Relaxed crystal structures

Ba2Ag2ZnO2Se2 (Cmce), relaxed in r2SCAN+rVV10:
{"group": "Cmce", "cell": {"a": 19.939, "b": 6.028, "c": 6.028}, "sites": [["Ag", "8e", 0.25, 0.2477, 0.25], ["Ba", "8d", 0.4126, 0, 0], ["Zn", "4a", 0, 0, 0], ["O", "8f", 0, 0.2178, 0.2177], ["Se", "8d", 0.1625, 0, 0]]}

BaAgSeF (P4/nmm), relaxed in r2SCAN+rVV10:
{"group": "P4/nmm", "origin": 2, "cell": {"a": 4.333, "c": 9.371}, "sites": [["F", "2a", 0.75, 0.25, 0], ["Ag", "2b", 0.75, 0.25, 0.5], ["Ba", "2c", 0.25, 0.25, 0.1597], ["Se", "2c", 0.25, 0.25, 0.6828]]}

BaAgF4 (I4/mcm), relaxed in r2SCAN+rVV10:
{"group": "I4/mcm", "cell": {"a": 6.031, "c": 11.439}, "sites": [["Ba", "4a", 0, 0, 0.25], ["Ag", "4d", 0, 0.5, 0], ["F", "16l", 0.1785, 0.6785, 0.1244]]}

BaAg2C4 (P6/mmm), relaxed in r2SCAN+rVV10:
{"group": "P6/mmm", "cell": {"a": 5.42, "c": 5.299}, "sites": [["Ba", "1b", 0, 0, 0.5], ["Ag", "2c", "1/3", "2/3", 0], ["C", "4h", "1/3", "2/3", 0.3835]]}

BaAg2C4 (P4/mmm), relaxed in r2SCAN+rVV10:
{"group": "P4/mmm", "cell": {"a": 5.795, "c": 5.29}, "sites": [["Ba", "1b", 0, 0, 0.5], ["Ag", "2f", 0, 0.5, 0], ["C", "4i", 0, 0.5, 0.3829]]}

BaAgTlC3S2 (P-3m1), relaxed in r2SCAN+rVV10:
{"group": "P-3m1", "cell": {"a": 4.272, "c": 21.378}, "sites": [["Ag", "2d", "1/3", "2/3", 0.958], ["S", "2d", "1/3", "2/3", 0.0831], ["Ba", "2c", 0, 0, 0.1714], ["S", "2d", "1/3", "2/3", 0.74], ["Tl", "2d", "1/3", "2/3", 0.3372], ["C", "6h", 0.3333, 0, 0.5]]}

BaAg2C3S2 (R-3m), relaxed in r2SCAN+rVV10:
{"group": "R-3m", "cell": {"a": 4.278, "c": 55.091}, "sites": [["Ba", "6c", 0, 0, 0.0663], ["Ag", "6c", 0, 0, 0.3495], ["Ag", "6c", 0, 0, 0.2217], ["S", "6c", 0, 0, 0.3011], ["S", "6c", 0, 0, 0.435], ["C", "18g", 0.3333, 0, 0.5]]}
